Relaxed surfaces of Zr4MnCu (I422)

Miller indices refer to the conventional cell with roughly a = 6.7 Å, c = 5.3 Å. A slab's termination, or an adsorbate's site, needn't be the most stable one. Unless it was free, the lattice is the bulk crystal's, which may come from another functional.

A (211) slab (8 Cu, 8 Mn and 32 Zr atoms), relaxed in r2SCAN with the first 24 atoms held:
48
Lattice="9.1381 0 0 -4.6496 9.9747 0 0 0 24.044" pbc="T T F"
Cu 4.65 3.905 10.084
Cu -2.244 8.892 10.084
Zr 0.081 4.761 10.323
Zr 2.325 9.748 10.323
Zr 0.861 1.241 10.695
Zr 3.105 6.228 10.695
Zr 3.95 1.221 10.765
Zr 6.194 6.208 10.765
Zr 6.974 2.688 11.137
Zr 0.081 7.676 11.137
Mn 2.405 3.544 11.376
Mn 4.65 8.531 11.376
Cu 0.161 3.183 12.668
Cu 2.405 8.171 12.668
Zr 4.73 4.039 12.907
Zr -2.164 9.027 12.907
Zr 5.51 0.519 13.279
Zr 8.6 0.499 13.349
Zr -1.384 5.506 13.279
Zr 1.706 5.487 13.349
Zr 2.486 1.967 13.721
Zr 4.73 6.954 13.721
Mn 7.055 2.823 13.96
Mn 0.161 7.81 13.96
Cu -0.009 4.643 7.615
Cu 2.235 9.63 7.615
Zr 2.425 0.621 7.931
Zr 4.669 5.609 7.931
Zr 5.335 1.95 8.22
Zr -1.558 6.938 8.22
Zr -0.688 1.972 8.363
Zr 1.556 6.959 8.363
Zr 2.354 3.413 8.708
Mn 6.836 4.247 8.708
Zr 4.598 8.4 8.708
Mn -0.058 9.234 8.708
Cu 4.81 2.466 15.333
Cu -2.084 7.453 15.333
Zr 0.225 3.307 15.357
Zr 2.469 8.294 15.357
Zr 3.262 4.841 15.68
Zr -3.632 9.828 15.68
Zr 6.323 4.74 15.789
Zr -0.571 9.727 15.789
Zr 7.138 1.206 16.055
Zr 0.244 6.193 16.055
Mn 2.627 2.134 16.673
Mn 4.871 7.121 16.673

A (211) slab (8 Cu, 8 Mn and 32 Zr atoms), relaxed in r2SCAN with the first 24 atoms held:
48
Lattice="9.1381 0 0 -4.6496 9.9747 0 0 0 24.044" pbc="T T F"
Cu -0.009 4.643 6.365
Cu 2.235 9.63 6.365
Zr 2.425 0.621 6.681
Zr 4.669 5.609 6.681
Zr 5.335 1.95 6.97
Zr -1.558 6.938 6.97
Zr -0.688 1.972 7.113
Zr 1.556 6.959 7.113
Zr 2.354 3.413 7.458
Mn 6.836 4.247 7.458
Zr 4.598 8.4 7.458
Mn -0.058 9.234 7.458
Cu 4.65 3.905 8.834
Cu -2.244 8.892 8.834
Zr 0.081 4.761 9.073
Zr 2.325 9.748 9.073
Zr 0.861 1.241 9.445
Zr 3.105 6.228 9.445
Zr 3.95 1.221 9.515
Zr 6.194 6.208 9.515
Zr 6.974 2.688 9.887
Zr 0.081 7.676 9.887
Mn 2.405 3.544 10.126
Mn 4.65 8.531 10.126
Cu 0.208 3.163 11.405
Cu 2.452 8.15 11.405
Zr 4.748 4.045 11.673
Zr -2.146 9.033 11.673
Zr 5.587 0.496 12.065
Zr -1.307 5.484 12.065
Zr 8.679 0.481 12.168
Zr 1.785 5.469 12.168
Zr 2.59 1.95 12.586
Zr 4.835 6.937 12.586
Mn 7.066 2.829 12.708
Mn 0.173 7.816 12.708
Cu 4.882 2.46 14.125
Zr 0.282 3.292 14.097
Cu -2.012 7.447 14.125
Zr 2.526 8.279 14.097
Zr 3.347 4.842 14.485
Zr -3.547 9.829 14.485
Zr 6.401 4.732 14.581
Zr -0.493 9.719 14.581
Zr 7.211 1.2 14.817
Zr 0.317 6.187 14.817
Mn 2.69 2.131 15.496
Mn 4.935 7.119 15.496

A (211) slab (8 Cu, 8 Mn and 32 Zr atoms), relaxed in r2SCAN with the first 24 atoms held:
48
Lattice="9.1381 0 0 -4.6496 9.9747 0 0 0 24.044" pbc="T T F"
Mn 2.627 2.134 6.121
Mn 4.871 7.121 6.121
Zr 7.138 1.206 6.739
Zr 0.244 6.193 6.739
Zr 6.323 4.74 7.005
Zr -0.571 9.727 7.005
Zr 3.262 4.841 7.114
Zr -3.632 9.828 7.114
Zr 0.225 3.307 7.437
Zr 2.469 8.294 7.437
Cu 4.81 2.466 7.461
Cu -2.084 7.453 7.461
Mn 7.055 2.823 8.834
Mn 0.161 7.81 8.834
Zr 2.486 1.967 9.073
Zr 4.73 6.954 9.073
Zr 8.6 0.499 9.445
Zr 1.706 5.487 9.445
Zr 5.51 0.519 9.515
Zr -1.384 5.506 9.515
Zr 4.73 4.039 9.887
Zr -2.164 9.027 9.887
Cu 0.161 3.183 10.126
Cu 2.405 8.171 10.126
Mn 2.385 3.566 11.382
Mn 4.629 8.554 11.382
Zr 6.926 2.691 11.703
Zr 0.032 7.678 11.703
Zr 3.886 1.215 12.093
Zr 6.13 6.202 12.093
Zr 0.81 1.283 12.165
Zr 3.055 6.271 12.165
Zr 0.003 4.734 12.53
Zr 2.247 9.722 12.53
Cu 4.614 3.909 12.734
Cu -2.28 8.897 12.734
Zr 2.302 3.418 14.078
Mn 6.774 4.245 14.141
Zr 4.547 8.406 14.078
Mn -0.12 9.233 14.141
Zr -0.754 1.975 14.471
Zr 1.491 6.962 14.471
Zr 5.281 1.948 14.615
Zr -1.613 6.936 14.615
Zr 2.376 0.63 14.9
Zr 4.62 5.618 14.9
Cu -0.059 4.64 15.226
Cu 2.185 9.627 15.226

A (211) slab with F added as an adsorbate (8 Cu, 1 F, 8 Mn and 32 Zr atoms, net moment 0.3 μB), relaxed in r2SCAN with the first 24 atoms held:
49
Lattice="9.1381 0 0 4.4885 9.9747 0 0 0 24.044" pbc="T T F"
Cu 9.129 4.643 6.365
Cu 11.373 9.63 6.365
Zr 2.425 0.621 6.681
Zr 4.669 5.609 6.681
Zr 5.335 1.95 6.97
Zr 7.58 6.938 6.97
Zr 8.45 1.972 7.113
Zr 10.694 6.959 7.113
Zr 2.354 3.413 7.458
Mn 6.836 4.247 7.458
Zr 4.598 8.4 7.458
Mn 9.08 9.234 7.458
Cu 4.65 3.905 8.834
Cu 6.894 8.892 8.834
Zr 9.219 4.761 9.073
Zr 11.463 9.748 9.073
Zr 0.861 1.241 9.445
Zr 3.105 6.228 9.445
Zr 3.95 1.221 9.515
Zr 6.194 6.208 9.515
Zr 6.974 2.688 9.887
Zr 9.219 7.676 9.887
Mn 2.405 3.544 10.126
Mn 4.65 8.531 10.126
Cu 9.349 3.163 11.448
Cu 11.598 8.136 11.394
Zr 4.769 4.041 11.688
Zr 7.004 9.024 11.663
Zr 5.596 0.505 12.037
Zr 8.68 0.485 12.145
Zr 7.82 5.496 12.057
Zr 10.89 5.432 12.202
Zr 2.605 1.952 12.566
Zr 4.83 6.926 12.569
Mn 7.103 2.842 12.728
Mn 9.361 7.82 12.672
Cu 4.897 2.488 14.122
Cu 7.136 7.444 14.095
Zr 11.703 8.275 14.084
Zr 9.409 3.233 14.202
Zr 3.327 4.855 14.504
Zr 5.6 9.847 14.469
Zr 6.459 4.733 14.641
Zr 8.652 9.685 14.55
Zr 7.157 1.125 14.774
Zr 9.416 6.249 14.867
Mn 2.736 2.106 15.468
Mn 4.976 7.116 15.461
F 8.353 4.567 15.83

A (211) slab (8 Cu, 8 Mn and 32 Zr atoms), relaxed in r2SCAN with the first 24 atoms held:
48
Lattice="9.1381 0 0 4.4885 9.9747 0 0 0 24.044" pbc="T T F"
Cu 9.129 4.643 6.365
Cu 11.373 9.63 6.365
Zr 2.425 0.621 6.681
Zr 4.669 5.609 6.681
Zr 5.335 1.95 6.97
Zr 7.58 6.938 6.97
Zr 8.45 1.972 7.113
Zr 10.694 6.959 7.113
Zr 2.354 3.413 7.458
Mn 6.836 4.247 7.458
Zr 4.598 8.4 7.458
Mn 9.08 9.234 7.458
Cu 4.65 3.905 8.834
Cu 6.894 8.892 8.834
Zr 9.219 4.761 9.073
Zr 11.463 9.748 9.073
Zr 0.861 1.241 9.445
Zr 3.105 6.228 9.445
Zr 3.95 1.221 9.515
Zr 6.194 6.208 9.515
Zr 6.974 2.688 9.887
Zr 9.219 7.676 9.887
Mn 2.405 3.544 10.126
Mn 4.65 8.531 10.126
Cu 9.345 3.168 11.413
Cu 11.589 8.151 11.404
Zr 4.754 4.044 11.675
Zr 6.996 9.031 11.67
Zr 5.589 0.506 12.058
Zr 7.834 5.488 12.067
Zr 8.68 0.485 12.165
Zr 10.932 5.467 12.171
Zr 2.588 1.957 12.583
Zr 4.841 6.931 12.59
Mn 7.074 2.833 12.713
Mn 9.321 7.82 12.705
Cu 4.886 2.457 14.13
Zr 9.422 3.293 14.115
Cu 7.132 7.446 14.128
Zr 11.686 8.269 14.087
Zr 3.354 4.834 14.492
Zr 5.596 9.827 14.481
Zr 6.418 4.726 14.595
Zr 8.648 9.721 14.571
Zr 7.215 1.189 14.813
Zr 9.469 6.194 14.815
Mn 2.699 2.124 15.5
Mn 4.948 7.117 15.501
